Relaxed structures from a DFT study of a regular Si-O bond near the interface of amorphous SiO2 on amorphous InGaZnO4 (model 2)

They can include metastable forms and reference structures, such as a clean host or a free molecule. Learned potentials proposed many of the starting structures, and made any amorphous part.

A reaction's end (Ga20HIn20O150Si35Zn20, net moment 1 μB), relaxed in r2SCAN:
246
Lattice="11 0 0 0 11 0 0 0 26.7144" pbc="T T T"
In 8.401 5.794 0.097
In 10.986 9.039 0.067
Zn 9.021 1.165 0.226
O 6.979 1.46 0.155
O 3.518 9.056 0.155
O 7.239 3.962 0.538
Zn 10.724 3.518 0.607
O 6.706 6.915 0.745
O 6.79 9.493 0.902
Zn 5.893 0.184 0.989
O 9.736 10.551 0.988
Ga 2.536 10.528 1.099
Zn 2.655 7.567 1.239
O 9.721 7.811 1.293
Zn 2.346 2.552 1.72
O 3.949 6.241 1.682
O 4.22 0.058 1.79
O 9.534 2.414 1.78
O 1.431 9.184 1.807
O 1.012 4.077 2.011
O 9.072 5.33 2.097
O 1.615 0.853 2.154
In 8.478 9.235 2.263
Zn 10.555 0.731 2.443
Zn 10.693 6.565 2.36
In 7.886 3.438 2.581
In 5.71 6.66 2.587
O 1.478 6.839 2.934
O 3.525 3.328 2.959
In 2.826 5.245 3.181
O 6.591 2.002 3.355
O 7.458 7.643 3.451
Ga 4.552 10.265 3.456
O 8.926 10.823 3.533
O 6.741 5.068 3.639
Ga 1.618 8.595 3.632
O 3.523 8.757 3.697
O 6.353 10.193 3.748
In 0.047 3.612 3.788
Ga 8.477 5.986 3.836
Zn 4.806 2.397 4.014
O 0.147 1.641 4.244
Zn 1.906 0.836 4.26
Ga 7.348 0.67 4.425
O 9.133 4.071 4.4
O 4.426 6.259 4.408
O 10.054 6.741 4.422
O 3.849 0.628 4.484
O 0.904 10.018 4.61
Zn 10.072 0.094 5.144
O 1.527 4.645 5.07
Zn 6.87 8.683 5.105
Ga 5.717 5.143 5.325
Ga 3.706 7.718 5.445
O 1.781 7.781 5.535
O 8.618 1.344 5.644
O 4.553 3.646 5.588
O 5.019 9.014 5.953
Ga 2.752 3.622 6.123
In 0.235 6.335 6.111
O 6.64 6.73 6.117
O 8.296 9.567 6.086
O 6.163 0.967 6.225
O 2.347 1.805 6.263
In 9.019 3.247 6.405
O 7.025 4.222 6.404
In 4.291 0.076 6.502
Ga 1.073 9.48 6.453
O 10.97 10.97 6.924
O 3.967 6.674 7.018
O 9.539 5.308 7.117
O 2.677 9.884 7.246
Zn 7.845 0.385 7.281
Zn 6.135 2.686 7.266
Ga 7.72 5.789 7.319
Ga 0.878 1.484 7.394
O 10.872 3.018 7.409
O 10.85 8.312 7.423
Zn 5.56 7.748 7.478
Ga 9.029 8.831 7.565
O 2.797 4.115 7.886
O 8.026 2.271 8.12
O 1.058 6.094 8.167
Ga 2.965 5.954 8.352
O 8.184 7.398 8.354
O 4.404 0.62 8.576
Zn 10.988 4.507 8.655
O 8.355 10.122 8.769
Zn 3.328 2.51 8.862
O 5.39 3.057 9.007
O 5.409 8.745 9.036
O 1.658 1.433 9.066
O 7.182 5.233 9.065
Ga 0.651 7.808 9.204
In 3.526 9.709 9.153
O 2.566 7.738 9.531
Ga 8.586 2.703 9.794
O 4.167 5.753 9.795
Ga 8.702 6.17 9.808
Ga 5.646 4.639 9.922
O 0.506 9.573 9.988
Zn 9.831 10.56 9.982
O 9.482 4.381 10.139
O 9.936 1.498 10.156
O 10.321 7.064 10.223
In 7.018 8.934 10.295
In 5.246 1.329 10.425
Ga 0.673 1.984 10.487
O 1.025 3.802 10.818
O 3.67 2.639 10.853
O 3.488 10.592 11.042
O 7.349 2.168 11.095
Ga 3.705 7.076 11.111
O 7.88 7.11 11.183
O 6.094 10.626 11.309
O 8.735 9.731 11.495
Ga 2.711 3.91 11.664
In 1.561 10.098 11.707
O 5.91 4.745 11.753
O 5.315 7.874 11.827
Zn 10.568 4.668 11.893
O 0.883 1.077 12.058
O 3.003 5.679 12.229
In 9.66 7.931 12.237
O 2.716 8.256 12.261
In 7.67 0.414 12.378
Zn 6.923 3.394 12.677
In 4.395 9.635 12.734
O 10.786 6.281 12.839
In 6.682 6.422 12.783
Zn 1.482 7.014 13.154
O 0.309 9.031 13.234
O 2.513 3.446 13.437
O 6.205 1.825 13.475
O 10.281 3.449 13.579
O 8.032 4.729 13.61
In 0.894 2.108 13.827
O 8.18 7.572 13.832
O 2.421 10.475 13.787
O 8.875 0.634 13.93
O 5.53 10.476 14.207
In 3.483 5.062 14.261
O 5.264 6.313 14.398
Si 1.108 9.816 14.449
Si 9.171 4.096 14.606
Si 5.652 0.983 14.748
O 0.118 0.001 14.947
O 2.189 6.476 15.084
Si 9.505 10.904 15.189
O 4.241 1.655 15.281
Si 8.148 8.069 15.372
O 9.057 9.385 15.436
O 8.366 3.018 15.519
O 3.988 8.289 15.607
O 1.599 2.132 15.679
O 9.917 5.027 15.737
Si 5.297 7.337 15.687
O 6.578 8.286 15.726
O 1.371 8.852 15.71
H 4.362 3.153 15.891
O 6.636 1.123 16.041
O 4.274 4.14 16.036
Si 2.503 7.761 16.043
Si 2.857 1.245 16.109
O 9.203 0.723 16.54
Si 8.016 1.813 16.534
O 8.655 7.082 16.533
O 5.198 6.378 16.992
Si 9.463 5.81 17.091
Si 4.841 4.865 17.417
O 3.125 1.811 17.622
O 2.543 7.543 17.628
O 6.099 4.039 17.901
O 7.955 2.324 18.065
O 8.533 4.909 18.052
O 10.634 6.329 18.09
O 0.739 0.779 18.425
Si 7.533 3.78 18.6
O 3.729 4.848 18.567
Si 2.021 1.761 18.793
O 1.429 3.199 19.219
Si 2.611 7.943 19.194
O 9.856 9.78 19.268
O 3.027 9.48 19.467
Si 10.853 0.046 19.576
Si 10.894 6.6 19.682
O 1.175 7.569 19.814
O 2.872 1.109 20.015
O 3.7 7.047 19.965
Si 3.847 5.452 20.08
O 7.437 3.809 20.206
O 9.934 1.142 20.362
O 0.151 5.169 20.425
O 9.711 7.437 20.433
Si 2.562 10.614 20.543
Si 1.281 4.014 20.611
Si 9.293 8.994 20.619
O 0.965 10.49 20.631
O 5.304 5.219 20.668
O 2.69 4.75 20.954
O 7.702 9.052 20.985
Si 6.508 4.437 21.381
Si 9.4 0.604 21.804
O 0.991 2.915 21.766
O 9.825 9.99 21.848
O 7.778 0.553 21.904
O 3.191 10.482 21.995
Si 7.244 10.028 22.234
O 5.843 3.257 22.257
O 7.324 5.483 22.27
O 5.653 9.897 22.326
O 10.054 1.543 22.938
Si 4.4 10.622 23.033
Si 0.478 2.298 23.165
O 4.865 1.119 23.403
O 9.614 5.001 23.401
O 8.803 7.417 23.369
Si 8.253 5.89 23.527
Si 5.295 2.648 23.626
O 7.843 9.75 23.724
O 1.397 1.246 24.015
O 3.942 3.387 24.19
O 0.485 3.507 24.222
O 0.93 6.033 24.28
Si 8.868 8.676 24.389
O 3.892 9.929 24.39
Si 10.775 4.913 24.498
O 6.454 2.842 24.756
O 3.209 7.365 24.807
O 10.309 9.176 24.84
O 7.555 5.645 24.933
Si 2.046 6.395 25.396
Si 3.997 8.669 25.382
O 5.578 8.325 25.455
Si 1.207 1.283 25.644
Si 3.455 3.545 25.723
O 8.158 8.192 25.796
O 2.741 4.979 25.92
O 10.232 4.92 26.048
O 10.783 1.843 26.181
O 2.375 2.38 26.254
O 1.537 10.824 26.252
Si 6.364 2.923 26.378
O 1.292 7.166 26.599
Si 6.734 8.259 26.55
O 4.756 3.197 26.673

A reaction's end (Ga20HIn20O150Si35Zn20, net moment 1 μB), relaxed in r2SCAN:
246
Lattice="11 0 0 0 11 0 0 0 26.7144" pbc="T T T"
In 8.403 5.778 0.106
In 10.978 9.03 0.075
Zn 9.016 1.157 0.242
O 6.978 1.442 0.169
O 3.513 9.034 0.165
O 7.241 3.944 0.538
Zn 10.725 3.507 0.615
O 6.707 6.896 0.749
O 6.784 9.475 0.906
Zn 5.893 0.168 1.006
O 9.73 10.542 0.998
Ga 2.533 10.51 1.111
Zn 2.641 7.547 1.24
O 9.711 7.804 1.297
Zn 2.346 2.537 1.731
O 3.946 6.227 1.673
O 4.215 0.046 1.793
O 9.532 2.409 1.789
O 1.415 9.17 1.807
O 1.014 4.065 2.014
O 9.073 5.321 2.103
O 1.612 0.84 2.158
In 8.471 9.234 2.275
Zn 10.686 6.565 2.371
Zn 10.553 0.725 2.453
In 7.886 3.436 2.593
In 5.706 6.649 2.585
O 1.476 6.831 2.932
O 3.527 3.322 2.958
In 2.824 5.236 3.176
O 6.592 2.003 3.362
O 7.455 7.641 3.452
Ga 4.552 10.261 3.464
O 8.922 10.83 3.541
O 6.741 5.067 3.644
Ga 1.602 8.589 3.632
O 3.509 8.757 3.681
O 6.357 10.2 3.74
In 0.042 3.614 3.792
Ga 8.476 5.985 3.845
Zn 4.81 2.401 4.019
O 0.147 1.643 4.245
Zn 1.904 0.834 4.268
Ga 7.348 0.678 4.442
O 9.132 4.076 4.411
O 4.426 6.258 4.392
O 10.053 6.746 4.424
O 3.849 0.632 4.483
O 0.896 10.02 4.605
O 1.524 4.647 5.068
Zn 6.875 8.687 5.104
Zn 10.065 0.103 5.15
Ga 5.712 5.152 5.332
Ga 3.699 7.723 5.416
O 1.771 7.783 5.53
O 4.548 3.651 5.59
O 8.624 1.368 5.657
O 5.009 9.024 5.919
Ga 2.745 3.619 6.115
In 0.223 6.333 6.129
O 6.635 6.747 6.118
O 8.301 9.578 6.081
O 6.173 0.974 6.225
O 2.331 1.808 6.26
In 9.026 3.273 6.433
O 7.019 4.239 6.412
Ga 1.072 9.486 6.446
In 4.303 0.079 6.492
O 10.963 10.974 6.924
O 3.97 6.673 6.976
O 9.531 5.331 7.116
O 2.676 9.907 7.229
Zn 7.859 0.41 7.293
Zn 6.137 2.699 7.271
Ga 7.719 5.814 7.321
Ga 0.867 1.49 7.397
O 10.875 3.034 7.444
O 10.858 8.327 7.434
Zn 5.537 7.769 7.465
Ga 9.035 8.85 7.563
O 2.781 4.109 7.882
O 8.025 2.291 8.139
O 1.073 6.105 8.174
Ga 2.973 5.953 8.309
O 8.188 7.424 8.361
O 4.386 0.679 8.553
Zn 0.094 4.472 8.749
Zn 3.313 2.497 8.843
O 8.367 10.142 8.767
O 5.397 3.085 9.011
O 5.418 8.849 8.965
O 1.633 1.411 9.077
O 7.198 5.256 9.066
In 3.514 9.771 9.14
Ga 0.663 7.834 9.207
O 2.579 7.799 9.493
O 4.22 5.825 9.707
Ga 8.563 2.74 9.82
Ga 8.729 6.186 9.801
Ga 5.653 4.674 9.91
O 0.51 9.59 10.033
Zn 9.832 10.566 9.992
O 9.89 1.505 10.202
O 9.457 4.404 10.177
O 10.347 7.076 10.225
In 7.009 8.953 10.272
In 5.244 1.369 10.416
Ga 0.637 1.966 10.493
O 0.958 3.82 10.692
O 3.649 2.675 10.829
Ga 3.706 7.141 11.016
O 3.507 10.652 11.031
O 7.316 2.219 11.12
O 7.92 7.146 11.175
O 6.115 10.669 11.285
O 8.735 9.752 11.501
Ga 2.628 3.939 11.568
O 5.341 7.918 11.7
In 1.592 10.141 11.735
O 5.881 4.807 11.751
Zn 10.552 4.686 11.915
O 2.906 5.742 12.035
O 0.887 1.109 12.086
In 9.678 7.974 12.243
O 2.756 8.303 12.239
In 7.692 0.45 12.371
Zn 6.822 3.428 12.708
In 6.728 6.481 12.75
In 4.452 9.655 12.681
O 10.786 6.314 12.845
Zn 1.478 7.087 13.142
O 2.336 3.569 13.334
O 0.342 9.062 13.304
O 6.21 1.805 13.508
O 10.239 3.439 13.583
O 8.004 4.767 13.602
O 2.474 10.501 13.784
O 8.959 0.675 13.886
In 0.902 2.144 13.875
O 8.188 7.655 13.858
In 3.601 5.192 13.976
O 5.652 10.403 14.173
O 5.313 6.62 14.29
Si 1.176 9.87 14.482
Si 9.124 4.095 14.593
Si 5.669 0.908 14.75
O 0.202 0.097 14.978
O 2.304 6.59 14.995
O 4.184 1.422 15.215
Si 9.564 10.975 15.17
H 4.594 3.856 15.436
Si 8.22 8.122 15.407
O 9.092 9.47 15.445
O 8.249 3.041 15.478
O 1.699 2.44 15.717
Si 5.352 7.378 15.723
O 9.893 4.961 15.758
O 4.074 8.356 15.83
O 1.47 8.949 15.773
O 6.683 8.234 15.941
O 6.618 1.099 16.071
Si 2.559 7.793 16.067
Si 3.173 2.196 16.169
O 4.106 3.734 16.314
O 9.236 0.814 16.506
Si 7.993 1.838 16.52
O 8.886 7.164 16.509
O 5.16 6.158 16.817
Si 9.479 5.796 17.089
Si 4.778 4.774 17.511
O 2.494 7.452 17.643
O 3.162 1.75 17.695
O 7.975 2.37 18.049
O 6.03 3.976 18.025
O 8.397 4.999 17.993
O 10.649 6.181 18.144
O 0.736 0.706 18.428
Si 7.525 3.804 18.616
O 3.651 4.837 18.622
Si 2.006 1.678 18.821
O 1.434 3.129 19.24
Si 2.578 7.873 19.203
O 9.843 9.709 19.273
O 2.997 9.411 19.465
Si 10.841 10.973 19.581
Si 10.881 6.513 19.722
O 1.155 7.491 19.849
O 2.861 1.026 20.032
O 3.676 7.007 20.006
Si 3.816 5.417 20.148
O 7.483 3.837 20.225
O 9.929 1.079 20.358
O 9.691 7.366 20.444
O 0.139 5.09 20.481
Si 1.273 3.937 20.642
Si 9.277 8.927 20.627
O 0.948 10.417 20.64
Si 2.545 10.531 20.559
O 5.291 5.17 20.679
O 2.673 4.686 21.01
O 7.686 8.991 20.991
Si 6.52 4.424 21.399
Si 9.388 0.546 21.801
O 0.989 2.818 21.771
O 9.809 9.931 21.849
O 7.765 0.501 21.881
O 3.175 10.404 22.011
Si 7.23 9.981 22.231
O 5.873 3.228 22.264
O 7.301 5.494 22.287
O 5.639 9.853 22.325
O 10.035 1.484 22.941
Si 4.392 10.585 23.037
Si 0.456 2.239 23.178
O 4.854 1.093 23.366
O 9.6 4.983 23.4
O 8.811 7.404 23.379
Si 8.247 5.883 23.54
Si 5.299 2.614 23.625
O 7.829 9.727 23.724
O 1.381 1.204 24.032
O 3.948 3.357 24.188
O 0.459 3.472 24.204
O 0.927 5.999 24.276
Si 8.864 8.666 24.397
O 3.899 9.919 24.41
Si 10.764 4.885 24.493
O 6.452 2.798 24.761
O 3.197 7.352 24.806
O 10.301 9.177 24.846
O 7.551 5.633 24.944
Si 2.038 6.373 25.394
Si 3.992 8.648 25.394
O 5.571 8.296 25.462
Si 1.204 1.26 25.661
Si 3.457 3.523 25.721
O 8.153 8.18 25.8
O 2.742 4.958 25.908
O 10.226 4.895 26.043
O 10.783 1.829 26.192
O 2.376 2.36 26.252
O 1.533 10.802 26.266
Si 6.364 2.901 26.384
O 1.281 7.143 26.595
Si 6.73 8.241 26.556
O 4.757 3.182 26.672

A reaction's end (Ga20HIn20O150Si35Zn20, net moment 1 μB), relaxed in r2SCAN:
246
Lattice="11 0 0 0 11 0 0 0 26.7144" pbc="T T T"
In 8.395 5.781 0.09
In 10.991 9.03 0.068
Zn 9.022 1.154 0.233
O 6.983 1.445 0.15
O 3.519 9.05 0.151
O 7.246 3.947 0.531
Zn 10.721 3.513 0.615
O 6.705 6.906 0.741
O 6.796 9.484 0.905
Zn 5.898 0.175 0.996
O 9.742 10.542 0.993
Ga 2.541 10.517 1.108
Zn 2.658 7.559 1.24
O 9.726 7.805 1.294
Zn 2.349 2.546 1.723
O 3.953 6.237 1.686
O 4.225 0.045 1.796
O 9.533 2.405 1.786
O 1.436 9.172 1.813
O 1.014 4.069 2.014
O 9.071 5.324 2.093
O 1.621 0.845 2.158
In 8.484 9.227 2.267
Zn 10.559 0.724 2.447
Zn 10.698 6.554 2.357
In 7.886 3.433 2.583
In 5.714 6.657 2.59
O 1.481 6.83 2.939
O 3.532 3.324 2.957
In 2.832 5.239 3.185
O 6.594 1.994 3.354
O 7.462 7.637 3.454
Ga 4.556 10.257 3.465
O 8.93 10.816 3.539
O 6.743 5.062 3.639
Ga 1.62 8.585 3.638
O 3.526 8.75 3.704
In 0.051 3.607 3.793
Ga 8.482 5.979 3.836
O 6.358 10.185 3.754
Zn 4.81 2.391 4.015
O 0.153 1.635 4.247
Zn 1.91 0.828 4.265
Ga 7.352 0.665 4.429
O 9.136 4.066 4.401
O 4.429 6.254 4.412
O 10.058 6.734 4.423
O 3.852 0.623 4.488
O 0.908 10.011 4.615
Zn 10.076 0.092 5.149
O 1.533 4.638 5.072
Zn 6.876 8.678 5.112
Ga 5.72 5.138 5.326
Ga 3.71 7.712 5.451
O 1.783 7.775 5.541
O 8.623 1.343 5.646
O 4.557 3.64 5.589
O 5.021 9.01 5.96
Ga 2.756 3.615 6.127
In 0.238 6.33 6.116
O 6.641 6.728 6.119
O 8.298 9.569 6.096
O 6.167 0.962 6.225
O 2.351 1.797 6.275
In 9.024 3.245 6.41
O 7.031 4.221 6.403
In 4.293 0.073 6.507
Ga 1.078 9.477 6.459
O 10.973 10.967 6.928
O 3.968 6.669 7.024
O 9.542 5.306 7.119
Zn 7.85 0.385 7.285
Zn 6.14 2.684 7.258
Ga 7.724 5.791 7.318
O 2.68 9.882 7.255
Ga 0.879 1.481 7.408
O 10.878 3.017 7.411
O 10.857 8.315 7.435
Zn 5.56 7.743 7.484
Ga 9.038 8.835 7.573
O 2.796 4.111 7.889
O 8.032 2.268 8.127
O 1.056 6.091 8.174
Ga 2.959 5.949 8.355
O 8.191 7.399 8.352
O 4.412 0.616 8.578
Zn 10.986 4.504 8.662
O 8.361 10.122 8.781
Zn 3.329 2.5 8.855
O 5.391 3.061 8.993
O 5.407 8.73 9.049
O 1.656 1.429 9.081
O 7.179 5.24 9.063
Ga 0.649 7.811 9.216
In 3.53 9.709 9.163
O 2.561 7.742 9.536
Ga 8.589 2.695 9.806
O 4.152 5.747 9.805
Ga 8.701 6.17 9.81
Ga 5.64 4.641 9.911
O 0.487 9.568 10.023
Zn 9.822 10.572 10.013
O 9.482 4.38 10.144
O 9.95 1.505 10.164
O 10.319 7.06 10.229
In 7.027 8.946 10.288
In 5.267 1.339 10.414
Ga 0.683 1.992 10.511
O 3.677 2.633 10.837
O 1.035 3.809 10.832
O 3.485 10.591 11.048
O 7.342 2.152 11.094
Ga 3.689 7.079 11.119
O 7.872 7.121 11.173
O 6.087 10.622 11.3
O 8.723 9.737 11.518
Ga 2.735 3.912 11.652
O 5.897 4.738 11.743
In 1.56 10.111 11.724
Zn 10.573 4.676 11.903
O 5.294 7.862 11.857
O 0.904 1.097 12.089
O 2.976 5.683 12.231
In 9.652 7.945 12.238
O 2.699 8.265 12.263
In 7.625 0.396 12.433
Zn 6.919 3.389 12.663
In 4.394 9.645 12.743
O 10.77 6.3 12.847
In 6.68 6.413 12.763
Zn 1.46 7.044 13.153
O 0.3 9.062 13.288
O 2.599 3.41 13.425
O 6.184 1.836 13.482
O 8.076 4.739 13.52
O 10.342 3.473 13.608
O 8.988 0.737 13.839
O 8.158 7.582 13.825
O 2.444 10.486 13.784
In 0.949 2.102 13.877
O 5.62 10.468 14.174
In 3.463 5.076 14.257
O 5.276 6.219 14.404
Si 1.138 9.854 14.469
Si 9.171 4.106 14.569
Si 5.624 0.982 14.751
O 0.169 0.07 14.983
O 2.171 6.513 15.059
Si 9.528 10.993 15.133
O 4.165 1.511 15.233
O 8.957 9.508 15.325
O 8.296 3.038 15.426
Si 8.162 8.116 15.351
O 4.027 8.238 15.614
O 1.648 2.44 15.724
O 9.839 5.031 15.747
Si 5.297 7.234 15.703
O 1.434 8.919 15.746
O 6.597 8.148 15.798
O 6.611 1.143 16.042
Si 2.518 7.77 16.042
Si 3.174 2.398 16.13
O 3.897 3.968 16.139
O 9.204 0.801 16.486
Si 7.993 1.864 16.488
O 8.864 7.253 16.505
H 1.329 4.709 16.925
O 5.092 6.214 16.948
Si 9.384 5.847 17.078
Si 4.653 4.734 17.419
O 2.541 7.511 17.622
O 3.177 1.953 17.671
O 5.916 3.879 17.86
O 8.219 5.077 17.897
O 7.983 2.428 18
O 10.534 6.178 18.168
O 0.757 0.776 18.407
Si 7.399 3.834 18.516
O 3.636 4.822 18.644
Si 2.028 1.766 18.785
Si 2.573 7.913 19.19
O 1.401 3.176 19.265
O 9.873 9.772 19.262
O 2.989 9.45 19.452
Si 10.862 0.05 19.564
Si 10.851 6.546 19.722
O 1.128 7.527 19.777
O 2.902 1.075 19.966
O 3.649 7.037 19.999
O 7.371 3.869 20.126
Si 3.799 5.446 20.14
O 9.932 1.136 20.352
O 0.127 5.142 20.505
O 9.69 7.426 20.453
Si 2.564 10.599 20.525
Si 9.294 8.991 20.612
O 0.967 10.508 20.632
Si 1.262 3.987 20.66
O 5.261 5.238 20.719
O 2.658 4.736 21.027
O 7.702 9.055 20.971
Si 6.494 4.445 21.367
Si 9.398 0.595 21.795
O 0.993 2.864 21.792
O 9.827 9.983 21.841
O 7.776 0.545 21.895
O 3.201 10.473 21.975
O 5.866 3.244 22.243
Si 7.246 10.019 22.228
O 7.343 5.468 22.252
O 5.655 9.879 22.324
O 10.04 1.523 22.945
Si 4.402 10.61 23.023
Si 0.465 2.267 23.189
O 4.871 1.108 23.386
O 9.619 4.99 23.404
O 8.805 7.406 23.367
Si 8.257 5.878 23.52
Si 5.307 2.636 23.613
O 7.849 9.74 23.716
O 1.385 1.217 24.032
O 3.953 3.373 24.182
O 0.476 3.485 24.235
O 0.937 6.012 24.283
Si 8.87 8.665 24.386
O 3.886 9.918 24.378
Si 10.776 4.899 24.503
O 6.462 2.824 24.747
O 3.213 7.354 24.807
O 10.311 9.162 24.841
O 7.551 5.632 24.922
Si 2.053 6.38 25.397
Si 3.997 8.663 25.378
O 5.58 8.326 25.453
Si 1.209 1.268 25.66
Si 3.464 3.528 25.715
O 8.158 8.181 25.792
O 2.753 4.964 25.915
O 10.23 4.912 26.052
O 10.788 1.833 26.197
O 2.383 2.365 26.253
O 1.536 10.808 26.265
Si 6.371 2.907 26.369
Si 6.735 8.253 26.549
O 1.298 7.151 26.6
O 4.765 3.182 26.665

A reaction's end (Ga20HIn20O150Si35Zn20, net moment 1 μB), relaxed in r2SCAN:
246
Lattice="11 0 0 0 11 0 0 0 26.7144" pbc="T T T"
In 10.977 9.042 0.038
In 8.409 5.766 0.071
O 3.489 9.033 0.121
Zn 9.028 1.176 0.209
O 6.984 1.45 0.188
Zn 10.755 3.506 0.578
O 7.224 3.962 0.563
O 6.698 6.878 0.733
O 6.793 9.461 0.885
Zn 5.89 0.144 0.955
O 9.737 10.56 0.967
Ga 2.532 10.515 1.07
Zn 2.638 7.548 1.217
O 9.73 7.828 1.28
Zn 2.362 2.552 1.714
O 3.958 6.249 1.68
O 4.22 0.036 1.762
O 9.556 2.423 1.758
O 1.427 9.178 1.791
O 1.036 4.079 1.977
O 1.626 0.85 2.122
O 9.095 5.345 2.074
Zn 10.716 6.589 2.338
In 8.491 9.256 2.252
Zn 10.571 0.744 2.423
In 7.922 3.459 2.583
In 5.722 6.676 2.587
O 1.495 6.85 2.939
O 3.521 3.325 2.978
In 2.852 5.258 3.18
O 6.629 2.038 3.37
O 7.473 7.67 3.44
Ga 4.575 10.283 3.445
O 8.962 10.846 3.526
Ga 1.639 8.617 3.62
O 6.772 5.098 3.651
O 3.544 8.775 3.682
O 6.383 10.226 3.729
In 0.084 3.64 3.772
Ga 8.504 6.022 3.817
Zn 4.846 2.426 4.008
Zn 1.941 0.856 4.234
O 0.186 1.667 4.223
Ga 7.391 0.694 4.41
O 9.169 4.109 4.39
O 4.455 6.281 4.419
O 10.075 6.785 4.406
O 3.882 0.656 4.467
O 0.936 10.048 4.609
Zn 10.117 0.14 5.136
O 1.565 4.673 5.061
Zn 6.9 8.714 5.096
Ga 5.759 5.179 5.336
Ga 3.737 7.749 5.434
O 1.817 7.821 5.533
O 8.653 1.383 5.637
O 4.602 3.671 5.588
O 5.04 9.058 5.928
Ga 2.794 3.631 6.091
In 0.28 6.384 6.082
O 6.668 6.787 6.144
O 8.327 9.603 6.076
O 6.199 1.009 6.247
O 2.381 1.82 6.261
In 9.043 3.298 6.389
O 7.061 4.279 6.442
In 4.319 0.13 6.497
Ga 1.122 9.528 6.454
O 0.005 0.015 6.935
O 3.996 6.728 7.039
O 9.57 5.389 7.127
Zn 7.884 0.444 7.27
Zn 6.177 2.724 7.29
Ga 7.746 5.861 7.346
O 2.716 9.938 7.258
Ga 0.911 1.539 7.4
O 10.903 3.072 7.384
Zn 5.565 7.832 7.476
O 10.914 8.364 7.451
Ga 9.106 8.898 7.54
O 2.832 4.117 7.858
O 8.103 2.329 8.14
O 1.127 6.159 8.193
Ga 3.008 5.928 8.329
O 8.237 7.506 8.404
O 4.425 0.716 8.587
Zn 10.97 4.602 8.572
O 8.465 10.212 8.749
Zn 3.379 2.541 8.858
O 5.466 3.114 9.042
O 5.458 8.875 9.01
O 1.669 1.502 9.09
O 7.194 5.359 9.103
Ga 0.719 7.861 9.237
In 3.554 9.82 9.173
O 2.631 7.86 9.619
Ga 8.675 2.782 9.804
O 4.107 5.729 9.842
Ga 8.751 6.258 9.83
Ga 5.67 4.711 9.933
Zn 9.976 10.648 9.912
O 0.618 9.639 10.034
O 9.549 4.479 10.107
In 7.159 8.99 10.174
O 10.002 1.573 10.28
O 10.406 7.089 10.272
In 5.281 1.403 10.471
Ga 0.762 2.07 10.55
O 3.685 2.734 10.852
O 1.075 3.875 10.966
O 7.441 2.277 11.122
Ga 3.704 7.191 11.1
O 3.575 10.758 11.09
O 7.957 7.184 11.239
O 6.259 10.668 11.266
O 8.903 9.815 11.453
Ga 2.84 4.117 11.618
O 5.383 7.866 11.708
O 5.888 4.819 11.781
Zn 10.663 4.981 11.798
In 1.647 10.191 11.766
O 1.011 1.163 12.154
O 2.963 5.894 12.243
In 7.884 0.53 12.281
In 9.668 8.056 12.304
O 2.862 8.505 12.397
In 4.713 9.684 12.544
Zn 6.84 3.432 12.702
In 6.689 6.479 12.809
O 10.873 6.507 12.912
O 6.158 1.775 13.337
Zn 1.549 7.313 13.276
O 2.64 3.645 13.407
O 10.112 3.608 13.432
O 0.561 9.322 13.439
In 0.868 2.559 13.669
O 7.809 4.71 13.844
O 8.167 7.58 13.907
O 8.392 0.035 14.136
In 3.5 5.279 14.277
O 5.246 10.531 14.289
O 5.191 6.598 14.387
Si 5.512 1.063 14.646
Si 9.082 4.066 14.638
O 2.292 0.014 14.75
Si 0.971 10.056 14.843
O 4.096 1.825 15.074
O 2.174 6.647 15.135
O 10.795 0.071 15.232
Si 9.24 10.651 15.414
O 8.544 2.79 15.505
Si 8.103 7.936 15.493
O 1.473 2.417 15.559
Si 2.649 1.348 15.665
O 9.908 4.968 15.733
Si 5.231 7.532 15.746
O 9.209 9.07 15.744
H 4.374 3.238 15.771
O 6.572 8.402 15.8
O 3.916 8.47 15.81
O 4.425 4.228 15.94
O 6.377 1.372 15.983
O 1.282 8.952 15.973
Si 2.449 7.862 16.195
Si 7.839 1.752 16.545
O 8.366 6.775 16.584
O 8.721 0.423 16.717
O 5.114 6.49 16.986
Si 9.454 5.705 17.115
O 2.834 1.185 17.257
Si 4.917 4.943 17.356
O 2.478 7.455 17.738
O 6.274 4.32 17.865
O 10.597 6.399 18.037
O 7.76 2.281 18.062
O 8.796 4.681 18.166
O 0.552 0.483 18.324
Si 1.878 1.435 18.536
O 3.79 4.715 18.47
Si 7.574 3.76 18.636
O 1.373 2.919 18.973
Si 2.563 7.776 19.32
O 9.807 9.516 19.314
O 3.04 9.276 19.648
Si 10.759 10.819 19.57
O 2.83 0.916 19.741
Si 10.85 6.453 19.661
O 1.117 7.416 19.925
Si 3.813 5.218 20.025
O 3.628 6.81 20.026
O 7.45 3.752 20.234
O 0.135 4.938 20.21
O 9.834 0.934 20.31
Si 1.223 3.732 20.386
O 9.654 7.208 20.49
Si 2.532 10.541 20.528
O 0.933 10.399 20.626
O 5.237 5.002 20.684
Si 9.233 8.773 20.68
O 2.64 4.421 20.776
O 7.641 8.862 21.032
Si 6.494 4.332 21.408
O 0.904 2.673 21.58
Si 9.34 0.438 21.78
O 7.719 0.401 21.865
O 9.775 9.823 21.864
O 3.171 10.68 21.978
Si 7.165 9.895 22.227
O 5.913 3.113 22.284
O 7.246 5.442 22.279
O 5.567 9.81 22.286
O 10.007 1.405 22.884
Si 4.371 10.594 23.032
Si 0.433 2.179 23.052
O 9.579 4.968 23.338
O 8.779 7.372 23.353
O 4.944 1.017 23.529
Si 8.218 5.848 23.508
Si 5.342 2.568 23.67
O 7.753 9.665 23.73
O 1.36 1.181 23.961
O 0.458 3.453 24.03
O 3.977 3.326 24.177
O 0.92 5.966 24.254
O 3.804 9.826 24.319
Si 10.757 4.841 24.414
Si 8.832 8.63 24.377
O 6.486 2.826 24.795
O 3.204 7.285 24.813
O 10.265 9.161 24.817
O 7.544 5.6 24.923
Si 2.021 6.33 25.386
O 5.561 8.31 25.447
Si 3.971 8.612 25.359
Si 1.187 1.248 25.591
Si 3.456 3.49 25.7
O 8.146 8.128 25.788
O 2.72 4.912 25.899
O 10.217 4.834 25.968
O 10.776 1.843 26.122
O 2.372 2.323 26.198
O 1.505 10.795 26.227
Si 6.362 2.907 26.412
Si 6.721 8.222 26.541
O 1.27 7.114 26.585
O 4.744 3.159 26.677
